Relaxed structures from a DFT study of interstitial O near the interface of SiO2 on Si3N4

They can include metastable forms and reference structures, such as a clean host or a free molecule. Learned potentials proposed many of the starting structures, and made any amorphous part.

A periodic cell (H22N162O151Si194), relaxed in HSE06:
529
Lattice="11.3 11.3 0 -11.3 11.3 0 0.0291 0.0511 25.4063" pbc="T T T"
O 6.31 10.138 0.125
Si 6.872 8.618 0.237
O -4.985 10.135 0.155
N 1.792 6.461 0.342
Si -4.428 8.613 0.264
Si -8.077 9.724 0.321
Si 3.22 9.718 0.291
O -0.81 10.583 0.325
O 10.505 10.579 0.326
O -2.292 5.897 0.374
N -0.576 7.86 0.437
O -2.301 17.212 0.359
N 1.801 17.775 0.356
N -0.575 19.165 0.436
Si -1.659 2.247 0.693
Si -1.669 13.554 0.695
O 5.001 5.914 0.789
N -7.1 8.365 0.831
N 4.195 8.361 0.807
O 4.997 17.22 0.807
O -0.211 2.943 0.947
N 1.677 9.258 0.851
O -0.221 14.255 0.942
N 1.683 20.562 0.888
Si 1.159 2.019 1.057
N -7.513 11.139 1.098
N 3.784 11.141 1.059
Si 1.148 13.331 1.057
Si -5.167 16.091 1.078
Si 6.13 16.1 1.095
N -2.992 3.091 1.292
Si 3.485 3.828 1.321
Si -5.783 10.901 1.295
Si 5.514 10.907 1.264
N -3.004 14.395 1.291
Si 3.481 15.134 1.332
Si -1.288 6.614 1.42
Si -1.287 17.911 1.405
N -5.03 12.333 1.625
N 6.272 12.334 1.606
O -8.738 13.838 1.673
O 2.554 13.845 1.674
N -6.207 14.809 1.721
N 5.091 14.813 1.729
N 6.633 7.961 1.824
N -2.036 12.174 1.833
N 9.271 12.166 1.825
N -4.667 7.954 1.851
Si -0.682 11.127 1.879
Si 10.629 11.123 1.883
N -0.095 5.504 2.01
Si 1.526 6.127 1.965
N -0.092 16.805 1.997
Si 1.528 17.434 1.975
Si -3.525 12.897 2.077
Si 7.78 12.89 2.069
N 0.688 0.876 2.21
N 0.666 12.188 2.206
N 2.717 4.957 2.33
N 2.718 16.264 2.345
N -4.182 5.277 2.442
Si -6.259 8.409 2.397
Si 5.037 8.416 2.366
N -4.185 16.578 2.424
Si 1.302 9.184 2.545
Si 1.311 20.487 2.583
Si 5.523 13.449 2.712
Si -5.779 13.455 2.723
Si -3.259 3.884 2.801
N -0.314 9.768 2.846
N -6.087 10.051 2.813
N 5.204 10.057 2.781
Si -3.262 15.191 2.805
N -2.141 7.112 2.911
H -1.027 9.052 2.934
Si -7.534 11.017 2.889
Si 3.754 11.02 2.85
Si -3.899 18.216 2.943
N -2.144 18.392 2.895
N -0.31 21.069 2.857
Si -3.895 6.915 2.977
H -1.021 20.353 2.954
N 1.481 7.54 3.066
N 1.481 18.837 3.091
N -4.224 13.846 3.412
N 7.079 13.835 3.404
Si -0.315 15.903 3.444
Si -0.319 4.616 3.465
H 3.631 6.891 3.466
N -8.902 10.174 3.513
N 2.376 10.187 3.458
H 3.629 18.183 3.49
N -6.988 12.564 3.634
N 4.303 12.559 3.611
N 0.878 3.417 3.74
N -1.811 3.843 3.745
N -6.882 7.468 3.711
N 4.416 7.485 3.681
N 0.879 14.715 3.732
N -1.8 15.128 3.729
Si 0.719 1.685 3.821
Si 2.384 4.231 3.841
Si 0.695 12.988 3.818
Si 2.38 15.532 3.851
H -1.564 1.865 4.104
H -1.597 13.102 4.099
N -0.824 1.265 4.435
N -0.833 12.563 4.468
Si -1.64 17.976 4.522
N -0.129 5.996 4.647
Si -1.631 6.727 4.55
N -4.466 7.372 4.606
N 6.841 7.354 4.571
N -0.129 17.269 4.635
N 2.422 5.66 4.718
Si 1.356 6.916 4.716
N 2.423 16.95 4.747
Si 1.349 18.199 4.734
N -9.333 12.428 4.898
N 1.952 12.427 4.866
N 3.431 3.517 4.991
Si 1.891 10.701 5.045
N 3.429 14.808 4.987
N -2.846 5.571 5.115
Si 5.257 7.196 5.148
Si -9.383 10.702 5.098
Si 3.505 13.148 5.076
Si -7.773 13.154 5.105
N -2.859 16.814 5.107
Si -6.045 7.173 5.182
H -3.879 13.742 5.187
H 7.354 13.815 5.195
Si -2.286 4.029 5.454
Si -2.254 15.284 5.454
N 0.355 10.406 5.688
Si 10.322 11.569 5.749
N 0.357 21.683 5.666
Si -0.985 11.599 5.816
N -2.017 19.022 5.84
N -2.016 7.776 5.88
H 5.609 10.765 5.882
Si -3.507 18.11 5.913
Si 3.306 4.982 5.953
N 4.863 5.664 6.019
Si -3.502 6.843 5.953
N -3.236 13.981 5.95
N 7.985 14.076 5.961
Si 3.318 16.258 5.968
N 4.885 16.916 6.043
N 3.08 10.112 6.147
N 1.88 7.689 6.199
N -8.22 10.118 6.245
N 8.979 10.616 6.226
N 1.868 18.966 6.227
N -2.352 10.682 6.313
H -0.436 4.956 6.351
H -5.749 10.646 6.438
H -0.429 16.252 6.364
N 5.101 8.286 6.522
N -1.126 4.273 6.638
N -6.229 8.239 6.575
N 4.151 12.778 6.645
Si 4.422 11.057 6.686
N -7.13 12.818 6.683
N -1.108 15.559 6.653
Si -7.937 8.499 6.809
Si 3.389 8.521 6.78
Si -1.957 9.087 6.927
Si -1.965 20.327 6.872
Si -7.021 11.117 6.978
N -0.564 0.828 7.291
N -0.489 12.143 7.337
N 2.271 5.156 7.359
N -4.299 6.504 7.421
Si 0.453 10.661 7.393
N 2.308 16.429 7.393
Si -5.511 16.552 7.425
N -4.295 17.828 7.386
Si 0.368 21.919 7.374
Si -3.844 13.768 7.534
Si 7.431 13.758 7.543
Si 5.774 16.508 7.478
N -5.248 14.823 7.63
Si 1.851 6.788 7.721
N -3.59 9.13 7.744
N 7.734 9.13 7.716
Si 8.08 10.857 7.698
Si 6.351 8.117 7.84
Si -3.335 10.871 7.758
N 6.857 12.081 7.792
N 5.977 14.739 7.762
Si 1.847 18.06 7.755
Si -4.96 8.102 7.869
N -4.521 12.152 7.915
N -0.518 20.555 7.937
N -0.465 9.314 7.962
N -9.673 11.501 8.143
Si 4.549 13.713 8.122
Si -6.64 13.841 8.083
Si -1.062 3.788 8.235
N 1.721 11.543 8.226
N 0.569 3.15 8.27
N 3.209 7.658 8.29
N 4.446 10.513 8.33
N 0.59 14.45 8.333
Si -1.043 15.073 8.256
N 3.172 18.973 8.34
Si 0.522 1.485 8.397
N -2.395 2.705 8.486
Si 0.545 12.783 8.489
N -2.386 14 8.488
Si 1.938 4.061 8.623
N -7.098 10.841 8.704
Si 1.971 15.352 8.675
N 4.902 5.504 8.847
N 0.624 6.985 8.936
N -8.055 14.381 8.873
N 4.892 16.821 8.888
N 0.592 18.23 8.943
Si 5.779 11.403 9.007
N 3.213 14.311 9.019
Si 2.932 10.841 9.228
N -2.462 11.146 9.203
N 8.915 11.157 9.161
Si -5.657 11.675 9.238
Si 0.357 8.649 9.291
Si 0.254 19.884 9.298
Si 4.318 6.988 9.43
Si -8.715 10.968 9.439
N -5.675 8.14 9.476
N 5.664 8.079 9.467
N 4.935 12.73 9.545
Si 4.308 18.312 9.457
N -1.079 4.879 9.559
Si -1.95 12.753 9.582
Si 9.402 12.762 9.568
N -1.069 16.139 9.6
H -6.025 16.242 9.602
H 5.21 16.232 9.647
N -6.226 13.164 9.708
N 1.888 9.556 9.834
N 1.691 20.842 9.869
N -0.219 1.272 9.958
H -1.983 5.038 9.98
N -0.299 12.537 9.989
H -1.943 16.204 10.098
N 1.683 4.838 10.15
Si 0.241 5.778 10.176
N 6.544 10.535 10.219
N 3.758 12.1 10.249
N 1.746 16.164 10.187
Si 0.258 17.029 10.215
N -4.871 10.652 10.308
Si -7.758 13.606 10.415
Si 8.079 11.145 10.647
Si -3.295 11.188 10.686
N -8.905 12.295 10.67
Si 3.139 13.64 10.679
Si 5.921 9.076 10.842
H -2.433 7.251 10.918
N -0.286 8.814 10.869
Si -5.458 9.145 10.855
N -0.397 19.968 10.882
N 3.848 6.502 11.02
N -2.949 12.894 10.961
N 8.421 12.853 10.951
H -2.497 18.323 11.034
N 3.881 17.828 11.056
Si 2.893 5.048 11.339
Si 0.638 0.864 11.362
Si 1.276 9.355 11.423
O 1.712 13.319 11.383
Si 2.965 16.369 11.377
Si 0.402 12.368 11.51
Si 1.162 20.513 11.466
Si -1.274 7.687 11.713
N -7.676 14.8 11.707
N 3.779 14.864 11.725
N -0.13 6.357 11.788
N -0.129 17.546 11.845
Si -1.327 18.827 11.766
O 7.081 8.717 11.947
O -4.284 8.768 11.945
N -6.855 9.189 11.922
N 4.517 9.165 11.889
N 8.728 10.748 12.212
N 1.013 10.851 12.186
Si -7.544 7.657 12.339
Si 3.774 7.657 12.3
N -10.381 10.68 12.266
N -2.669 10.816 12.263
N 2.071 8.115 12.394
N 2.026 19.328 12.418
Si -2.385 12.54 12.517
Si 9.077 12.468 12.462
N -0.526 1.607 12.574
N -0.73 12.984 12.689
O 2.199 5.49 12.755
O 2.249 16.748 12.797
Si 1.149 6.72 12.893
Si 1.145 17.922 12.945
Si 7.46 9.941 12.994
Si -3.919 9.971 13.02
N 6.119 11.078 12.991
O -5.717 16.03 12.95
O 5.653 16.065 12.983
N -5.272 11.083 13.051
N -1.688 8.263 13.279
Si -6.732 10.247 13.331
Si 4.638 10.264 13.267
Si -6.836 14.863 13.259
Si 4.56 14.875 13.289
N -1.691 19.453 13.316
H -1.134 9.082 13.506
O -8.085 11.111 13.536
O 3.297 11.158 13.48
H -1.115 20.261 13.524
O 8.049 12.949 13.642
O -6.034 13.528 13.621
O 5.418 13.565 13.625
N 4.65 7.061 13.74
Si 1.716 10.866 13.741
O -3.408 13.027 13.687
N -6.635 7.077 13.769
Si -9.648 10.746 13.799
Si -5.262 6.009 13.933
O -3.818 6.796 13.883
Si 6.521 12.456 13.932
Si -5.307 17.265 13.918
O -3.855 18.047 13.899
Si -4.906 12.467 13.987
Si 0.086 1.899 14.121
O 1.15 3.102 14.191
Si 0.028 13.286 14.173
O 1.083 14.499 14.253
O 0.804 6.996 14.464
Si -2.871 7.995 14.496
O 0.917 11.986 14.548
O 0.811 18.183 14.521
Si -2.892 19.237 14.514
O 3.54 3.803 14.612
N 7.584 9.448 14.644
O 1.462 9.552 14.629
O -10.409 11.884 14.615
O 3.572 15.051 14.617
N -3.757 9.471 14.661
O 1.439 20.734 14.685
N -6.481 9.562 14.916
N 4.869 9.57 14.856
O -1.077 2.17 15.185
Si 4.505 7.953 15.213
O -5.071 5.224 15.347
Si -6.803 7.933 15.259
O -1.107 13.506 15.272
O -5.128 16.479 15.333
Si 2.203 3.319 15.417
Si 1.5 8.139 15.401
O 6.415 11.836 15.442
Si 2.209 14.639 15.429
O -4.972 11.846 15.495
Si 1.496 19.329 15.461
Si -5.044 10.204 15.649
Si 6.295 10.204 15.611
O 3.015 7.73 15.767
O 3.019 18.944 15.814
O -2.158 7.804 15.93
O -2.187 19.053 15.953
O -8.904 13.201 16.236
O 2.391 13.211 16.237
O 5.584 7.417 16.327
O -5.704 7.433 16.364
O 1.493 4.388 16.455
O 1.53 15.704 16.503
Si -4.966 6.024 16.74
Si -5.005 17.296 16.717
Si -1.081 2.008 16.784
O -0.805 5.839 16.831
O 0.799 8.327 16.837
Si -1.065 13.301 16.863
O -0.84 17.072 16.853
O 0.81 19.54 16.899
Si -1.992 6.853 17.224
O 6.149 9.986 17.224
O -2.55 12.847 17.223
O 8.74 12.85 17.166
Si -2.025 18.095 17.241
O 0.073 1 17.27
O -5.147 9.979 17.262
O 0.088 12.261 17.274
O -3.515 17.439 17.342
Si 0.177 4.689 17.393
O -3.477 6.19 17.351
Si -9.623 12.217 17.365
Si 1.694 12.227 17.375
Si 0.203 15.983 17.436
O -0.769 3.399 17.5
O -9.355 10.592 17.478
O 1.986 10.609 17.488
O -0.689 14.659 17.613
O -5.85 16.441 17.753
O 5.496 16.453 17.765
Si 1.216 9.29 18.084
Si 1.21 20.565 18.104
O -6.616 14.094 18.373
O 4.702 14.114 18.381
O -1.624 7.572 18.641
Si -5.471 10.777 18.641
Si 5.835 10.783 18.607
Si -3.343 13.1 18.593
Si 7.976 13.095 18.556
O -4.033 14.565 18.608
O 7.291 14.562 18.61
O -0.194 9.745 18.747
O -4.481 12.016 18.749
O 6.837 12.011 18.712
O -9.037 12.882 18.722
O 2.276 12.906 18.726
Si -5.51 15.221 18.738
Si 5.819 15.228 18.749
O -1.652 18.823 18.654
O -0.215 21.009 18.739
O -6.928 11.463 18.774
O 4.385 11.484 18.757
O 0.557 5.086 18.896
O 0.581 16.448 18.921
Si -7.476 12.949 19.129
Si 3.84 12.965 19.13
O 2.081 8.4 19.16
O 2.091 19.721 19.202
Si -1.314 8.889 19.548
Si -1.33 20.152 19.545
O 9.052 12.795 19.715
O -2.735 9.607 19.796
O 8.555 9.583 19.777
O -2.269 12.814 19.755
O 6.031 9.844 19.919
O -5.264 9.843 19.953
O 3.82 6.573 20.201
O -5.58 15.929 20.18
O 5.746 15.937 20.19
O 3.84 17.884 20.216
Si 0.719 4.973 20.494
Si 2.485 7.478 20.452
Si 0.737 16.295 20.516
Si 2.508 18.79 20.485
O 1.824 3.816 20.719
O -7.386 13.423 20.668
O 3.925 13.429 20.673
O 1.836 15.128 20.727
O 1.297 6.446 20.901
Si 7.36 9.845 20.852
Si -3.93 9.851 20.879
O 1.324 17.759 20.947
O -0.701 20.049 21.05
Si 4.818 5.623 21.077
O -0.689 8.768 21.052
Si 4.839 16.928 21.087
Si 8.963 12.287 21.247
O -0.658 4.548 21.293
Si -2.344 12.298 21.283
O -0.646 15.861 21.301
Si 3.118 3.251 21.503
O -3.644 11.33 21.532
O 7.658 11.325 21.496
Si 3.131 14.558 21.508
O -1.074 11.371 21.645
O 10.23 11.359 21.62
O 2.851 8.466 21.693
O 2.882 19.774 21.728
O 3.97 4.554 21.958
O -5.509 6.544 21.99
O 5.775 6.541 21.973
O -4.028 8.712 22.026
O 7.255 8.71 22.003
O 8.955 13.704 22.036
O 3.988 15.858 21.962
O -2.344 13.717 22.068
Si -0.467 21.254 22.14
Si -0.468 9.964 22.153
O -10.191 10.261 22.377
O 1.107 10.27 22.391
Si -1.268 3.55 22.46
Si -1.256 14.862 22.467
O -8.651 13.759 22.805
O 2.662 13.771 22.813
Si -4.489 7.404 22.889
Si 6.801 7.4 22.867
O -0.024 2.684 22.997
Si -9.114 9.212 22.974
Si 2.177 9.198 22.955
O -0.011 13.991 22.994
O -3.212 6.483 23.29
O -3.222 17.777 23.264
O -1.177 9.445 23.506
O -1.172 20.751 23.499
Si 1.399 2.937 23.676
O -1.98 4.325 23.695
O 1.449 4.613 23.749
Si 1.408 14.247 23.68
O -1.959 15.641 23.702
O 1.271 8.128 23.779
O 1.454 15.924 23.755
O 1.278 19.448 23.802
O 3.675 6.539 24.009
O 3.222 9.805 24.046
O 3.679 17.848 24.022
O -8.083 9.827 24.076
Si -2.97 5.361 24.446
N -5.186 7.78 24.41
N 6.113 7.777 24.39
Si -2.972 16.667 24.432
Si 2.54 5.495 24.579
Si 2.542 16.806 24.59
H -1.76 13.118 24.73
H 9.549 13.118 24.727
O 1.499 1.883 24.903
O 1.497 13.192 24.906
O -4.379 4.765 25.033
O -4.377 16.06 25.015
Si 4.707 7.156 25.133
Si -1.343 9.257 25.096
Si -1.338 20.561 25.089
O 3.355 4.229 25.18
Si -6.593 7.163 25.151
O 3.354 15.539 25.191
Si 1.074 7.976 25.37
O -2.856 8.868 25.376
O 8.445 8.877 25.356
Si 1.08 19.291 25.392
